Relaxed structures from a DFT study of Cl substituting for Ti at the metastable form of the coincidence interface of C54 TiSi2(001) with N-terminated TiN(111)

They can include metastable forms and reference structures, such as a clean host or a free molecule. Learned potentials proposed many of the starting structures, and made any amorphous part.

A periodic cell (ClN76Si80Ti96), relaxed in r2SCAN with the first 59 atoms held:
253
Lattice="11.873 4.1324 0 2.3153 12.3972 0 0.2345 0.0124 21.0248" pbc="T T T"
Ti 6.356 7.856 17.347
Ti 3.435 8.077 17.347
Ti 5.11 10.427 17.323
Ti 6.681 12.847 17.29
Ti 1.513 0.639 17.364
Ti 5.979 2.877 17.383
Ti 3.102 3.053 17.412
Ti 10.534 5.026 17.408
Ti 7.616 5.262 17.356
Ti 4.733 5.464 17.391
Ti 12.098 7.407 17.391
Ti 9.21 7.651 17.359
Ti 10.799 10.035 17.421
Ti 7.928 10.238 17.39
Ti 2.23 10.663 17.45
Ti 9.538 12.677 17.424
Ti 11.206 15.053 17.409
Ti 1.791 5.681 17.458
Ti 12.423 12.433 17.457
N 4.486 2.087 18.432
N 7.726 6.929 18.438
N 1.609 2.26 18.488
N 6.113 4.529 18.548
N 10.602 6.675 18.456
N 1.984 7.333 18.47
N 6.452 9.472 18.51
N 5.291 12.108 18.544
N 3.703 9.65 18.623
N 10.833 11.763 18.592
N 7.948 11.984 18.611
N 9.711 14.342 18.601
N 14.264 16.41 18.648
N 9.004 4.4 18.669
N 12.093 9.033 18.698
N 9.258 9.31 18.657
N 12.606 14.183 18.709
N 4.814 7.095 19.03
N 3.217 4.712 19.062
Si 6.618 12.36 19.894
Si 4.128 8.533 19.989
Ti 9.077 11.016 20.009
Ti 4.155 11.219 19.973
Si 8.97 5.514 20.142
Si 1.839 1.852 20.22
Ti 4.311 2.91 20.194
Si 4.253 5.746 20.193
Ti 6.744 7.011 20.166
Ti 11.431 7.12 20.215
Si 9.136 8.355 20.225
Si 6.536 9.832 20.239
Si 9.004 14.188 20.235
Ti 11.276 15.274 20.156
Si 6.627 4.293 20.251
Si 11.645 4.557 20.297
Si 11.561 9.672 20.328
Si 11.361 12.067 20.288
Si 13.204 13.62 20.29
Si 1.997 4.238 20.426
Ti 1.834 7.019 20.368
Ti 2.789 9.06 1.204
Ti 7.583 9.066 1.242
Si 7.55 11.808 1.212
Ti 5.241 13.246 1.18
Ti 9.934 13.195 1.246
Ti 9.977 4.945 1.28
Ti 5.224 4.988 1.291
Si 5.191 7.708 1.292
Si 9.972 10.436 1.349
Si 5.206 10.571 1.266
Si 2.765 11.774 1.283
Si 12.337 14.666 1.345
Si 5.268 2.243 1.384
Si 0.546 2.265 1.423
Si 7.552 3.54 1.36
Si 2.885 3.584 1.407
Si 2.91 6.33 1.377
Si 7.676 6.364 1.361
Si 9.948 7.665 1.385
Ti 12.392 9.085 1.461
Si 12.275 11.759 1.512
Si 9.989 6.34 3.448
Si 5.257 6.386 3.437
Si 7.565 7.698 3.438
Ti 5.195 9.114 3.382
Si 2.863 10.476 3.431
Si 7.61 10.497 3.38
Si 5.141 11.841 3.363
Ti 7.563 13.2 3.43
Ti 0.472 0.799 3.457
Si 2.886 2.182 3.453
Si 5.198 3.573 3.458
Si 9.942 3.571 3.475
Ti 7.603 4.95 3.49
Ti 2.837 4.969 3.505
Si 2.788 7.718 3.45
Si 12.311 7.668 3.537
Ti 9.972 9.073 3.5
Si 9.903 11.814 3.454
Ti 12.31 13.246 3.504
Si 9.979 14.598 3.459
Si 12.368 10.484 3.571
Si 6.418 8.443 5.508
Si 3.961 9.742 5.535
Si 8.711 9.816 5.542
Ti 6.366 11.196 5.513
Si 4.094 12.576 5.541
Si 4.05 1.514 5.577
Ti 1.681 2.896 5.625
Ti 6.414 2.903 5.584
Si 8.86 4.24 5.611
Si 4.066 4.286 5.589
Si 6.345 5.611 5.595
Si 11.102 5.684 5.568
Ti 8.773 7.027 5.603
Ti 4.019 7.053 5.598
Si 1.684 8.423 5.645
Si 8.78 12.595 5.634
Ti 13.508 15.259 5.596
Si 1.619 5.595 5.666
Si 11.156 8.425 5.675
Ti 11.104 11.161 5.651
Si 11.058 13.861 5.663
Si 11.819 4.394 7.455
Si 8.438 8.496 7.614
Si 6.35 9.775 7.579
Ti 4.036 2.939 7.724
Si 3.876 5.601 7.659
Si 8.334 5.599 7.656
Ti 6.235 7.085 7.656
Ti 4.133 11.109 7.656
Si 1.884 1.576 7.757
Ti 1.625 6.987 7.765
Ti 11.137 7.026 7.804
Si 4.034 8.419 7.826
Si 11.296 9.734 7.785
Ti 8.704 11.1 7.765
Si 11.084 12.537 7.816
Si 6.446 12.561 7.763
Si 8.688 13.928 7.813
Si 13.358 13.86 7.824
Ti 11.063 15.293 7.803
Si 6.348 4.235 7.851
Si 1.611 4.25 7.898
Cl 10.37 4.767 8.982
Si 7.945 7.009 9.498
Si 9.623 9.266 9.461
Si 3.173 9.791 9.551
Si 5.865 10.996 9.688
Si 5.599 8.112 9.813
Ti 4.935 5.446 9.915
Si 9.427 11.852 10.017
Ti 12.439 12.537 10.033
Ti 3.721 12.762 9.997
Ti 6.002 2.828 10.073
Si 3.172 3.084 10.092
Si 1.749 5.777 10.1
Si 12.038 7.429 10.199
Si 11.167 15.107 10.346
N 6.229 9.513 10.765
N 1.651 2.406 10.937
N 3.144 4.749 10.916
N 4.894 7.124 11.112
N 12.343 9.011 11.064
N 10.86 11.766 11.095
N 5.227 12.062 11.074
N 4.416 2.218 11.161
N 6.105 4.491 11.18
N 7.806 6.91 11.201
N 1.875 7.253 11.165
N 9.404 9.289 11.196
N 8.167 11.926 11.232
N 12.457 14.144 11.224
N 9.741 14.364 11.206
N 8.998 4.186 11.313
N 10.783 6.752 11.265
N 3.489 9.679 11.254
N 14.267 16.465 11.287
Ti 9.219 5.922 12.247
Ti 7.893 8.58 12.329
Ti 6.608 11.199 12.325
Ti 3.054 1.354 12.373
Ti 12.029 5.708 12.442
Ti 6.268 6.15 12.378
Ti 3.314 6.447 12.361
Ti 10.73 8.389 12.439
Ti 4.928 8.773 12.379
Ti 2.023 8.977 12.389
Ti 12.244 10.758 12.425
Ti 3.708 11.332 12.429
Ti 8.168 13.585 12.37
Ti 12.783 15.744 12.435
Ti 7.441 3.638 12.47
Ti 4.605 3.833 12.483
Ti 1.756 4.027 12.515
Ti 9.478 10.955 12.462
Ti 10.994 13.376 12.505
N 1.536 0.659 13.647
N 10.526 5.032 13.639
N 7.66 5.267 13.64
N 4.723 5.489 13.633
N 1.838 5.687 13.649
N 9.23 7.626 13.591
N 6.354 7.851 13.588
N 3.44 8.052 13.632
N 7.95 10.223 13.612
N 5.102 10.429 13.609
N 6.698 12.84 13.621
N 5.981 2.854 13.664
N 3.11 3.052 13.655
N 12.137 7.428 13.665
N 10.835 10.024 13.702
N 2.204 10.642 13.673
N 12.423 12.405 13.673
N 9.551 12.644 13.691
N 11.196 15.032 13.707
Ti 7.723 6.909 14.839
Ti 8.071 11.897 14.845
Ti 5.188 12.099 14.848
Ti 4.486 2.155 14.866
Ti 1.63 2.355 14.912
Ti 9.023 4.304 14.881
Ti 6.11 4.528 14.929
Ti 3.241 4.745 14.914
Ti 10.631 6.704 14.879
Ti 4.854 7.1 14.856
Ti 1.96 7.306 14.927
Ti 12.226 9.092 14.924
Ti 9.341 9.309 14.878
Ti 6.454 9.506 14.855
Ti 3.581 9.717 14.872
Ti 12.589 14.066 14.941
Ti 9.689 14.319 14.929
Ti 14.205 16.467 14.923
Ti 10.955 11.681 14.958
N 2.995 1.402 16.106
N 7.512 3.583 16.143
N 12.006 5.74 16.135
N 9.128 5.973 16.13
N 6.216 6.184 16.132
N 10.722 8.38 16.145
N 7.828 8.574 16.101
N 4.966 8.763 16.093
N 6.581 11.164 16.074
N 3.71 11.37 16.142
N 8.184 13.591 16.11
N 4.601 3.809 16.154
N 1.737 4.022 16.163
N 3.339 6.391 16.169
N 2.074 8.992 16.168
N 12.329 10.753 16.201
N 9.427 10.983 16.174
N 11.061 13.375 16.177
N 12.712 15.741 16.169

A slab (ClN76Si80Ti96), relaxed in r2SCAN with the first 59 atoms held:
253
Lattice="11.873 4.1324 0 2.3153 12.3972 0 0 0 33.23" pbc="T T F"
Ti 6.681 12.847 12.448
Ti 1.513 0.639 12.522
Ti 5.979 2.877 12.541
Ti 7.616 5.262 12.514
Ti 4.733 5.464 12.549
Ti 12.098 7.407 12.549
Ti 9.21 7.651 12.517
Ti 6.356 7.856 12.505
Ti 3.435 8.077 12.505
Ti 7.928 10.238 12.548
Ti 5.11 10.427 12.481
Ti 3.102 3.053 12.57
Ti 10.534 5.026 12.566
Ti 1.791 5.681 12.616
Ti 10.799 10.035 12.579
Ti 2.23 10.663 12.608
Ti 12.423 12.433 12.615
Ti 9.538 12.677 12.582
Ti 11.206 15.053 12.567
N 4.486 2.087 13.59
N 1.609 2.26 13.645
N 10.602 6.675 13.614
N 7.726 6.929 13.596
N 1.984 7.333 13.628
N 6.113 4.529 13.705
N 6.452 9.472 13.668
N 5.291 12.108 13.702
N 9.004 4.4 13.827
N 9.258 9.31 13.815
N 3.703 9.65 13.781
N 10.833 11.763 13.75
N 7.948 11.984 13.769
N 2.391 12.278 13.806
N 9.711 14.342 13.759
N 12.093 9.033 13.856
N 12.606 14.183 13.867
N 3.217 4.712 14.22
N 4.814 7.095 14.188
Si 4.128 8.533 15.147
Ti 4.155 11.219 15.131
Si 6.618 12.36 15.052
Ti 9.077 11.016 15.167
Si 8.97 5.514 15.3
Ti 6.744 7.011 15.324
Ti 11.276 15.274 15.314
Si 1.839 1.852 15.378
Ti 4.311 2.91 15.352
Si 6.627 4.293 15.409
Si 4.253 5.746 15.351
Ti 11.431 7.12 15.373
Si 9.136 8.355 15.383
Si 6.536 9.832 15.397
Si 11.361 12.067 15.446
Si 13.204 13.62 15.448
Si 9.004 14.188 15.393
Si 11.645 4.557 15.455
Ti 1.834 7.019 15.526
Si 11.561 9.672 15.485
Si 1.997 4.238 15.583
N 4.492 2.131 6.512
N 1.606 2.35 6.52
N 8.991 4.295 6.523
N 6.107 4.515 6.523
N 3.222 4.738 6.53
N 10.604 6.694 6.522
N 7.722 6.906 6.512
N 4.834 7.121 6.518
N 1.954 7.342 6.543
N 12.217 9.093 6.538
N 9.342 9.304 6.518
N 6.455 9.517 6.503
N 3.566 9.732 6.517
N 10.96 11.694 6.539
N 8.079 11.915 6.509
N 5.188 12.133 6.5
N 2.306 12.348 6.519
N 12.568 14.083 6.536
N 9.697 14.304 6.526
Ti 2.987 1.401 7.331
Ti 11.981 5.747 7.349
Ti 9.1 5.964 7.343
Ti 6.218 6.186 7.341
Ti 7.836 8.576 7.332
Ti 4.951 8.792 7.333
Ti 9.45 10.969 7.347
Ti 6.569 11.188 7.317
Ti 3.688 11.401 7.332
Ti 8.185 13.583 7.337
Ti 7.484 3.575 7.351
Ti 4.6 3.794 7.351
Ti 1.721 4.011 7.361
Ti 3.334 6.402 7.363
Ti 10.717 8.356 7.354
Ti 2.071 9.008 7.37
Ti 12.329 10.751 7.383
Ti 11.067 13.358 7.368
Ti 12.682 15.75 7.355
N 1.493 0.676 8.874
N 5.998 2.849 8.876
N 3.106 3.077 8.881
N 10.494 5.024 8.886
N 7.62 5.236 8.88
N 4.72 5.457 8.894
N 1.838 5.677 8.906
N 12.101 7.426 8.885
N 9.222 7.636 8.881
N 6.335 7.842 8.867
N 3.452 8.063 8.886
N 10.834 10.031 8.91
N 7.962 10.245 8.867
N 5.07 10.464 8.858
N 2.19 10.673 8.89
N 12.447 12.419 8.912
N 9.58 12.639 8.891
N 6.693 12.862 8.865
N 11.199 15.027 8.9
Ti 4.495 2.157 10.019
Ti 1.605 2.348 10.043
Ti 9 4.295 10.035
Ti 10.609 6.686 10.038
Ti 7.712 6.892 10.023
Ti 4.83 7.116 10.024
Ti 9.339 9.3 10.03
Ti 6.451 9.512 10.016
Ti 3.571 9.724 10.036
Ti 8.079 11.912 10.008
Ti 5.183 12.124 9.985
Ti 9.697 14.315 10.037
Ti 6.108 4.52 10.069
Ti 3.227 4.74 10.069
Ti 1.955 7.326 10.096
Ti 12.222 9.088 10.064
Ti 10.96 11.697 10.091
Ti 2.311 12.333 10.059
Ti 12.584 14.076 10.069
N 6.578 11.177 11.229
N 2.993 1.411 11.26
N 7.504 3.576 11.299
N 4.599 3.806 11.309
N 1.727 4.014 11.32
N 12.001 5.738 11.29
N 9.12 5.966 11.294
N 6.207 6.177 11.291
N 3.331 6.391 11.328
N 10.719 8.376 11.299
N 7.827 8.576 11.267
N 4.96 8.772 11.256
N 2.068 9.005 11.328
N 9.433 10.984 11.322
N 3.706 11.385 11.295
N 11.063 13.375 11.333
N 8.192 13.595 11.264
N 12.706 15.745 11.328
N 12.322 10.753 11.353
Ti 3.025 9.067 17.389
Ti 7.82 9.07 17.426
Si 7.787 11.818 17.399
Ti 10.167 13.211 17.435
Ti 5.478 13.252 17.376
Ti 10.215 4.949 17.467
Ti 5.461 4.988 17.486
Si 5.427 7.718 17.489
Si 10.207 10.438 17.521
Si 5.446 10.571 17.471
Si 2.994 11.779 17.475
Si 12.576 14.675 17.538
Si 0.784 2.261 17.614
Si 5.506 2.257 17.576
Si 3.118 3.59 17.6
Si 7.787 3.554 17.553
Si 3.152 6.334 17.563
Si 7.914 6.366 17.553
Si 10.181 7.654 17.574
Ti 12.631 9.091 17.64
Si 12.511 11.775 17.698
Si 7.843 10.5 19.55
Si 3.141 2.184 19.644
Si 5.53 6.387 19.62
Si 3.025 7.734 19.629
Si 7.815 7.704 19.633
Ti 5.449 9.112 19.611
Si 3.106 10.477 19.614
Si 5.379 11.847 19.574
Si 10.144 11.825 19.61
Ti 7.797 13.208 19.619
Ti 0.724 0.788 19.658
Si 0.712 3.54 19.713
Si 5.457 3.558 19.677
Si 10.154 3.577 19.675
Ti 3.109 4.975 19.714
Ti 7.856 4.956 19.694
Si 10.255 6.329 19.653
Ti 10.225 9.079 19.667
Si 12.63 10.481 19.741
Ti 12.543 13.253 19.711
Si 10.209 14.622 19.665
Ti 4.267 7.01 21.72
Si 8.954 9.79 21.689
Ti 6.602 11.138 21.701
Ti 1.93 2.859 21.812
Si 4.33 4.259 21.818
Si 9.082 4.292 21.85
Si 11.414 5.642 21.811
Si 6.623 5.656 21.819
Ti 9.043 7.02 21.778
Si 6.656 8.402 21.779
Si 11.414 8.409 21.808
Si 4.234 9.761 21.762
Ti 11.365 11.189 21.774
Si 4.287 12.54 21.796
Si 9.04 12.589 21.757
Si 6.592 13.871 21.805
Ti 13.758 15.298 21.78
Ti 6.663 2.88 21.864
Si 1.893 5.633 21.885
Si 1.916 8.422 21.856
Si 11.318 13.93 21.888
Si 4.273 5.682 23.812
Si 4.271 8.332 23.77
Si 8.926 8.516 23.803
Si 6.763 9.821 23.831
Si 11.369 9.845 23.812
Ti 9.02 11.124 23.82
Si 1.947 4.143 23.923
Si 11.553 4.323 23.892
Si 6.902 4.386 23.929
Si 6.533 12.517 23.876
Si 11.544 12.504 23.929
Si 13.687 14.053 23.941
Si 1.949 1.366 23.952
Ti 4.298 2.917 24.001
Si 9.14 5.677 23.973
Ti 1.923 7.008 24.043
Ti 6.677 7.043 24.046
Ti 11.404 7.096 23.975
Ti 4.31 11.084 23.963
Si 8.613 13.665 24.014
Ti 11.462 15.352 24.101
Si 3.043 8.922 25.7
Si 5.502 9.113 25.683
Si 9.986 12.647 25.68
Si 5.337 4.76 25.776
Si 2.969 5.203 25.788
Si 12.348 8.991 25.76
Si 9.902 9.745 25.783
Si 9.311 7.369 25.925
Ti 6.883 2.744 25.953
Ti 10.747 5.202 26.075
Ti 12.364 13.566 26.061
Ti 7.81 5.319 26.169
Si 6.785 7.472 26.708
Si 9.172 3.347 26.813
Cl 0.442 1.223 27.677

A slab (N76Si80Ti97, net moment 0.9 μB), relaxed in r2SCAN with the first 59 atoms held:
253
Lattice="11.873 4.1324 0 2.3153 12.3972 0 0 0 33.23" pbc="T T F"
Ti 6.681 12.847 12.448
Ti 1.513 0.639 12.522
Ti 5.979 2.877 12.541
Ti 7.616 5.262 12.514
Ti 4.733 5.464 12.549
Ti 12.098 7.407 12.549
Ti 9.21 7.651 12.517
Ti 6.356 7.856 12.505
Ti 3.435 8.077 12.505
Ti 7.928 10.238 12.548
Ti 5.11 10.427 12.481
Ti 3.102 3.053 12.57
Ti 10.534 5.026 12.566
Ti 1.791 5.681 12.616
Ti 10.799 10.035 12.579
Ti 2.23 10.663 12.608
Ti 12.423 12.433 12.615
Ti 9.538 12.677 12.582
Ti 11.206 15.053 12.567
N 4.486 2.087 13.59
N 1.609 2.26 13.645
N 10.602 6.675 13.614
N 7.726 6.929 13.596
N 1.984 7.333 13.628
N 6.113 4.529 13.705
N 6.452 9.472 13.668
N 5.291 12.108 13.702
N 9.004 4.4 13.827
N 9.258 9.31 13.815
N 3.703 9.65 13.781
N 10.833 11.763 13.75
N 7.948 11.984 13.769
N 2.391 12.278 13.806
N 9.711 14.342 13.759
N 12.093 9.033 13.856
N 12.606 14.183 13.867
N 3.217 4.712 14.22
N 4.814 7.095 14.188
Si 4.128 8.533 15.147
Ti 4.155 11.219 15.131
Si 6.618 12.36 15.052
Ti 9.077 11.016 15.167
Si 8.97 5.514 15.3
Ti 6.744 7.011 15.324
Ti 11.276 15.274 15.314
Si 1.839 1.852 15.378
Ti 4.311 2.91 15.352
Si 6.627 4.293 15.409
Si 4.253 5.746 15.351
Ti 11.431 7.12 15.373
Si 9.136 8.355 15.383
Si 6.536 9.832 15.397
Si 11.361 12.067 15.446
Si 13.204 13.62 15.448
Si 9.004 14.188 15.393
Si 11.645 4.557 15.455
Ti 1.834 7.019 15.526
Si 11.561 9.672 15.485
Si 1.997 4.238 15.583
N 4.492 2.131 6.512
N 1.606 2.35 6.52
N 8.991 4.295 6.523
N 6.107 4.516 6.523
N 3.222 4.738 6.53
N 10.604 6.695 6.522
N 7.722 6.906 6.512
N 4.834 7.121 6.518
N 1.954 7.342 6.543
N 12.217 9.093 6.538
N 9.342 9.304 6.518
N 6.455 9.517 6.503
N 3.566 9.732 6.517
N 10.96 11.694 6.539
N 8.079 11.915 6.509
N 5.188 12.133 6.5
N 2.306 12.348 6.519
N 12.568 14.083 6.536
N 9.697 14.304 6.526
Ti 2.987 1.401 7.331
Ti 11.981 5.747 7.349
Ti 9.1 5.964 7.343
Ti 6.218 6.186 7.342
Ti 7.836 8.576 7.332
Ti 4.951 8.792 7.333
Ti 9.45 10.969 7.347
Ti 6.569 11.188 7.317
Ti 3.688 11.401 7.332
Ti 8.185 13.583 7.337
Ti 7.484 3.575 7.351
Ti 4.6 3.795 7.351
Ti 1.721 4.011 7.361
Ti 3.334 6.402 7.363
Ti 10.717 8.356 7.354
Ti 2.071 9.008 7.37
Ti 12.329 10.752 7.383
Ti 11.067 13.358 7.368
Ti 12.682 15.75 7.355
N 1.493 0.676 8.874
N 5.998 2.849 8.876
N 3.106 3.077 8.881
N 10.494 5.024 8.886
N 7.62 5.236 8.88
N 4.72 5.457 8.894
N 1.838 5.677 8.906
N 12.101 7.426 8.885
N 9.222 7.636 8.881
N 6.335 7.842 8.867
N 3.452 8.063 8.886
N 10.834 10.031 8.91
N 7.962 10.245 8.867
N 5.07 10.464 8.858
N 2.19 10.673 8.89
N 12.447 12.419 8.912
N 9.58 12.639 8.891
N 6.693 12.863 8.865
N 11.199 15.027 8.9
Ti 4.495 2.157 10.019
Ti 1.605 2.348 10.043
Ti 9 4.295 10.035
Ti 10.61 6.686 10.038
Ti 7.712 6.893 10.023
Ti 4.83 7.116 10.024
Ti 9.339 9.3 10.031
Ti 6.451 9.512 10.016
Ti 3.571 9.724 10.036
Ti 8.08 11.912 10.008
Ti 5.183 12.124 9.985
Ti 9.697 14.315 10.037
Ti 6.108 4.52 10.07
Ti 3.227 4.74 10.069
Ti 1.956 7.326 10.096
Ti 12.222 9.088 10.064
Ti 10.96 11.697 10.091
Ti 2.311 12.333 10.059
Ti 12.584 14.076 10.069
N 6.578 11.177 11.229
N 2.993 1.41 11.26
N 7.504 3.576 11.299
N 4.599 3.806 11.309
N 1.727 4.014 11.32
N 12.001 5.738 11.29
N 9.12 5.966 11.294
N 6.207 6.177 11.291
N 3.331 6.391 11.328
N 10.719 8.376 11.299
N 7.827 8.576 11.267
N 4.96 8.772 11.256
N 2.068 9.005 11.328
N 9.433 10.984 11.322
N 3.706 11.385 11.295
N 11.063 13.375 11.333
N 8.192 13.595 11.264
N 12.706 15.745 11.328
N 12.322 10.753 11.353
Ti 3.023 9.066 17.388
Ti 7.818 9.068 17.425
Si 7.786 11.816 17.396
Ti 10.167 13.206 17.429
Ti 5.476 13.253 17.378
Si 7.788 3.552 17.547
Ti 5.46 4.992 17.48
Ti 10.215 4.95 17.465
Si 5.424 7.718 17.49
Si 10.208 10.43 17.522
Si 5.447 10.574 17.475
Si 2.997 11.782 17.477
Si 12.576 14.675 17.534
Si 0.785 2.26 17.625
Si 5.504 2.257 17.57
Si 3.117 3.592 17.602
Si 3.15 6.332 17.566
Si 7.915 6.368 17.552
Si 10.182 7.656 17.578
Ti 12.631 9.086 17.647
Si 12.509 11.763 17.699
Si 7.848 10.499 19.545
Si 5.525 6.384 19.625
Si 3.026 7.731 19.629
Si 7.808 7.704 19.634
Ti 5.445 9.109 19.612
Si 3.111 10.475 19.612
Si 10.151 11.817 19.605
Si 5.368 11.851 19.584
Ti 7.794 13.209 19.61
Si 10.216 14.613 19.646
Ti 0.73 0.786 19.672
Si 3.127 2.194 19.656
Si 0.713 3.535 19.733
Si 5.437 3.567 19.654
Si 10.155 3.582 19.668
Ti 3.105 4.975 19.724
Ti 7.849 4.954 19.687
Si 10.251 6.328 19.655
Ti 10.223 9.079 19.679
Ti 12.553 13.249 19.698
Si 12.635 10.475 19.753
Ti 4.257 7.001 21.722
Si 8.953 9.805 21.707
Ti 6.604 11.134 21.686
Si 9.03 12.579 21.745
Si 4.275 1.501 21.777
Ti 6.66 2.9 21.797
Si 4.32 4.248 21.841
Si 9.063 4.274 21.845
Si 11.394 5.64 21.802
Si 6.62 5.651 21.82
Ti 9.031 7.024 21.774
Si 6.65 8.396 21.78
Si 11.408 8.414 21.824
Si 4.225 9.756 21.767
Ti 11.363 11.197 21.78
Ti 13.747 15.28 21.757
Ti 1.912 2.835 21.86
Si 1.889 5.614 21.91
Si 1.902 8.409 21.858
Si 4.285 12.555 21.861
Si 11.323 13.909 21.867
Si 11.525 4.28 23.829
Si 4.298 5.699 23.84
Si 4.266 8.322 23.777
Si 8.912 8.532 23.81
Si 6.75 9.822 23.825
Si 11.347 9.866 23.826
Si 6.576 12.475 23.766
Si 6.833 4.321 23.944
Si 9.11 5.675 23.946
Ti 8.984 11.17 23.866
Si 8.883 13.832 23.904
Si 13.636 14.027 23.922
Ti 4.367 2.885 24.031
Si 1.967 4.108 23.964
Ti 6.683 7.037 24.047
Ti 11.381 7.098 23.985
Ti 4.276 11.066 23.986
Si 11.43 12.516 23.96
Ti 1.9 7.022 24.059
Ti 11.393 15.323 24.099
Si 1.901 1.356 24.187
Si 3.039 8.96 25.682
Si 5.518 9.107 25.69
Si 5.327 4.693 25.823
Si 2.984 5.231 25.802
Si 12.358 9.021 25.759
Si 9.914 9.742 25.809
Si 9.898 12.596 25.844
Ti 10.707 5.206 25.909
Si 9.329 7.374 25.933
Ti 7.363 13.233 25.887
Ti 6.902 2.704 26.119
Ti 7.83 5.305 26.135
Ti 12.35 13.529 26.061
Si 6.833 7.478 26.717
Si 9.256 3.36 26.838
